Relaxed surfaces of GaCaBr3 (R-3c)

Miller indices refer to the conventional cell with roughly a = 7.7 Å, c = 19.2 Å. A slab's termination, or an adsorbate's site, needn't be the most stable one. Unless it was free, the lattice is the bulk crystal's, which may come from another functional.

A (01-12) slab (18 Br, 6 Ca and 6 Ga atoms), relaxed in r2SCAN with the first 10 atoms held:
30
Lattice="7.8004 0 0 0 7.7228 0 0 0 29.3422" pbc="T T F"
Ga 0 3.666 12.998
Br 3.044 3.666 12.998
Br 0.857 7.528 12.998
Ga 3.9 7.528 12.998
Br 6.279 2.129 15.139
Br 5.422 5.991 15.139
Ca 3.9 3.627 15.742
Ca 0 7.489 15.742
Br 2.378 1.264 16.344
Br 1.522 5.125 16.344
Br 4.782 3.547 7.528
Br 6.918 7.408 7.528
Ga 4.329 0.594 7.937
Ga 7.371 4.455 7.937
Br 1.345 2.427 9.817
Br 2.555 6.288 9.817
Ca 3.833 3.797 10.215
Ca 0.067 7.658 10.215
Br 5.342 1.328 10.717
Br 6.358 5.189 10.717
Br 4.802 3.465 18.505
Br 6.898 7.327 18.505
Ga 3.725 0.636 18.918
Ga 0.175 4.497 18.918
Br 1.702 2.157 20.759
Br 2.198 6.019 20.759
Ca 4.066 3.857 21.172
Ca 7.634 7.718 21.172
Br 5.35 1.447 21.964
Br 6.351 5.309 21.964

A (01-15) slab (48 Br, 16 Ca and 16 Ga atoms), relaxed in r2SCAN with the first 26 atoms held:
80
Lattice="13.4661 0 0 -4.5185 14.9322 0 0 0 28.1728" pbc="T T F"
Br 12.813 1.392 11.981
Br 10.554 8.858 11.981
Ca 2.08 0.629 12.442
Ca -0.179 8.096 12.442
Br 2.554 7.333 12.903
Br 0.295 14.799 12.903
Br 9.672 3.822 13.264
Ga 8.791 6.735 13.264
Br 7.413 11.288 13.264
Ga 6.532 14.201 13.264
Br 2.443 3.224 13.625
Br 0.184 10.69 13.625
Ca 4.295 5.374 14.086
Ca 2.036 12.841 14.086
Br 8.406 0.059 14.547
Br 6.146 7.525 14.547
Ga -0.201 4.014 14.908
Br -1.083 6.927 14.908
Ga -2.461 11.48 14.908
Br -3.342 14.393 14.908
Br 6.035 3.416 15.27
Br 3.776 10.882 15.27
Ca 8.769 2.653 15.731
Ca 6.509 10.119 15.731
Br 11.502 1.891 16.191
Br 9.242 9.357 16.191
Br 6.22 3.867 7.556
Br 4.074 11.02 7.986
Br 11.96 2.318 8.25
Br -3.181 10.601 8.419
Br 1.512 14.319 8.362
Br 3.768 6.928 8.73
Ga -2.194 8.203 8.999
Ga 0.018 0.315 9.069
Ca 6.452 6.124 9.223
Ca 4.121 13.513 9.162
Ca 5.76 1.944 9.457
Br 9.145 5.537 9.944
Br 0.467 9.254 9.89
Br 2.982 1.8 9.972
Br 6.886 13.26 10
Br 8.662 1.428 10.197
Br 6.911 8.733 10.228
Ga 3.873 9.478 10.231
Ga 0.074 11.969 10.519
Ca 10.949 3.418 10.62
Ga 2.435 5.265 10.563
Ca 8.69 10.937 10.718
Br -0.598 5.442 11.304
Br 5.542 4.503 11.465
Br 3.236 12.463 11.593
Br -2.786 12.867 11.558
Ga 7.186 2.101 12.715
Ga 3.663 1.182 15.458
Br 9.116 5.348 16.614
Br 3.094 5.752 16.579
Br 0.788 13.712 16.707
Br 6.928 12.773 16.869
Ca 11.106 7.278 17.455
Ga 3.896 12.95 17.609
Ca 8.848 14.797 17.552
Ga 6.257 6.246 17.654
Ga 2.458 8.737 17.942
Br -0.581 9.482 17.945
Br 2.187 1.855 17.976
Br 7.867 1.482 18.201
Br -0.556 4.955 18.172
Br -2.814 12.679 18.229
Br 5.863 8.961 18.283
Ca 5.089 1.339 18.715
Ca 2.209 4.702 19.011
Ca -0.122 12.091 18.95
Ga 10.831 2.968 19.104
Ga 8.524 10.012 19.174
Br 2.563 11.287 19.443
Br 4.819 3.896 19.811
Br 9.512 7.614 19.754
Br 12.355 0.965 19.923
Br 2.256 7.195 20.187
Br 0.111 14.348 20.616

A (01-12) slab (18 Br, 6 Ca and 6 Ga atoms), relaxed in r2SCAN with the first 14 atoms held:
30
Lattice="7.8004 0 0 0 7.7228 0 0 0 31.4834" pbc="T T F"
Ga 0 3.744 12.998
Br 4.757 3.744 12.998
Ga 3.9 7.606 12.998
Br 6.944 7.606 12.998
Br 1.522 2.207 15.139
Br 2.378 6.069 15.139
Ca 3.9 3.705 15.742
Ca 0 7.567 15.742
Br 5.422 1.342 16.344
Br 6.279 5.203 16.344
Ga 0 3.666 18.486
Br 3.044 3.666 18.486
Br 0.857 7.528 18.486
Ga 3.9 7.528 18.486
Br 2.645 3.251 7.698
Ga 0.439 4.581 8.067
Br 6.546 2.561 9.533
Br 5.284 6.346 9.793
Ca 3.947 3.798 10.173
Ca 7.683 0.065 10.33
Br 1.535 5.446 10.675
Br 2.186 1.61 11.174
Br 5.615 5.801 20.309
Br 6.266 1.965 20.809
Ca 0.117 7.345 21.153
Ca 3.854 3.613 21.311
Br 2.517 1.064 21.691
Br 1.255 4.849 21.95
Ga 7.361 2.829 23.417
Br 5.155 4.16 23.785

A (12-32) slab (30 Br, 10 Ca and 10 Ga atoms), relaxed in r2SCAN with the first 18 atoms held:
50
Lattice="10.9767 0 0 5.6531 12.2221 0 0 0 27.341" pbc="T T F"
Br 8.287 2.688 11.627
Br 11.668 5.132 11.748
Br 11.723 9.064 12.168
Ca 5.543 2.415 12.438
Ca 11.032 2.415 12.438
Br 5.017 7.987 12.709
Br 16.048 11.92 13.129
Br 2.799 2.141 13.25
Ga 2.854 6.074 13.671
Ga 8.342 6.074 13.671
Br 8.397 10.006 14.091
Br 6.125 0.228 14.212
Br 6.18 4.16 14.632
Ca 5.653 9.733 14.903
Ca 11.141 9.733 14.903
Br 10.45 3.083 15.173
Br 10.505 7.016 15.593
Br 13.886 9.459 15.715
Br 8.423 1.238 7.964
Br 10.454 4.995 8.147
Br 10.456 9.701 8.572
Ga 7.879 3.744 8.672
Ga 2.084 4.285 8.929
Br 13.606 7.181 8.934
Br 5.607 9.97 9.158
Br 0.892 1.359 9.94
Ca 10.851 7.238 9.947
Ga 12.246 10.852 9.947
Ca 5.296 7.307 10.053
Ca 15.082 12.115 10.207
Br 4.856 0.622 10.31
Br 8.094 7.027 10.61
Br 4.781 4.612 10.799
Ga 8.142 11.194 10.914
Ga 3.003 0.456 15.841
Br 6.664 7.477 16.411
Ga 7.07 1.496 16.558
Br 3.034 5.657 16.767
Br 6.22 11.498 17.063
Ca 5.729 4.955 17.267
Ca 11.279 5.063 17.503
Br 10.669 10.555 17.601
Ca 9.938 1.554 17.672
Br 4.933 2.247 17.758
Br 8.431 4.213 18.169
Ga 13.311 9.627 18.61
Ga 9.035 8.479 18.712
Br 12.074 2.784 18.911
Br 8.12 0.072 19.205
Br 11.122 7.057 19.516

A (11-23) slab (48 Br, 16 Ca and 16 Ga atoms), relaxed in r2SCAN with the first 34 atoms held:
80
Lattice="13.5108 0 0 -4.5036 14.7745 0 0 0 28.2693" pbc="T T F"
Br 1.868 4.647 12.014
Br 7.139 4.647 12.014
Br -0.384 12.034 12.014
Br 4.888 12.034 12.014
Br 9.007 1.179 12.378
Br 6.755 8.567 12.378
Ca 9.007 6.782 12.478
Ca 6.755 14.17 12.478
Br 11.259 4.998 12.579
Br 9.007 12.385 12.579
Br -0.384 1.531 12.943
Br 4.888 1.531 12.943
Br -2.636 8.918 12.943
Br 2.636 8.918 12.943
Ga 4.504 5.45 13.307
Ga 2.252 12.838 13.307
Ca 0 4.118 14.135
Ca -2.252 11.506 14.135
Ga 9.007 2.786 14.963
Ga 6.755 10.174 14.963
Br 0.384 6.706 15.326
Br 8.623 6.706 15.326
Br -1.868 14.093 15.326
Br 6.371 14.093 15.326
Br 2.252 3.239 15.69
Br 0 10.626 15.69
Ca 4.504 1.454 15.791
Ca 2.252 8.842 15.791
Br 4.504 7.057 15.891
Br 2.252 14.445 15.891
Br 6.371 3.59 16.255
Br 11.643 3.59 16.255
Br 4.12 10.977 16.255
Br 9.391 10.977 16.255
Br 8.446 3.169 8.587
Br -2.018 13.995 8.611
Ga 4.785 12.462 8.668
Br 0.49 2.657 8.819
Ga 7.175 5.565 8.796
Br -0.122 6.477 8.794
Br -1.641 10.005 8.849
Br 6.291 10.271 8.779
Ca 2.141 4.926 9.223
Br 2.253 10.38 9.172
Ca 0.07 12.245 9.279
Br 4.42 3.009 9.444
Ga 11.405 4.5 9.626
Br 4.134 6.807 9.728
Br 9.517 6.981 9.654
Br 7 14.364 9.655
Br 2.007 14.232 9.81
Ca 0.581 0.249 10.328
Ga 9.375 9.93 10.282
Ca 6.938 2.081 10.695
Ga -0.041 8.646 10.787
Ca 4.462 9.401 10.82
Ga 2.921 1.852 11.276
Ga 8.338 13.772 16.993
Ca 6.797 6.223 17.45
Ga 11.3 6.978 17.482
Ca 4.321 13.543 17.574
Ca 1.671 0.6 17.942
Ga 1.884 5.694 17.988
Br 9.252 1.392 18.459
Br 7.125 8.817 18.541
Br 4.259 1.26 18.615
Br 1.742 8.643 18.615
Ga -0.146 11.124 18.644
Br 6.839 12.615 18.825
Ca 11.189 3.379 18.99
Ca 9.118 10.698 19.046
Br 9.006 5.244 19.097
Br -0.611 5.619 19.42
Br 4.968 5.353 19.49
Br -2.13 9.147 19.475
Ga 4.084 10.059 19.473
Br -2.741 12.967 19.45
Ga 6.474 3.162 19.601
Br -0.234 1.629 19.658
Br 2.813 12.455 19.682
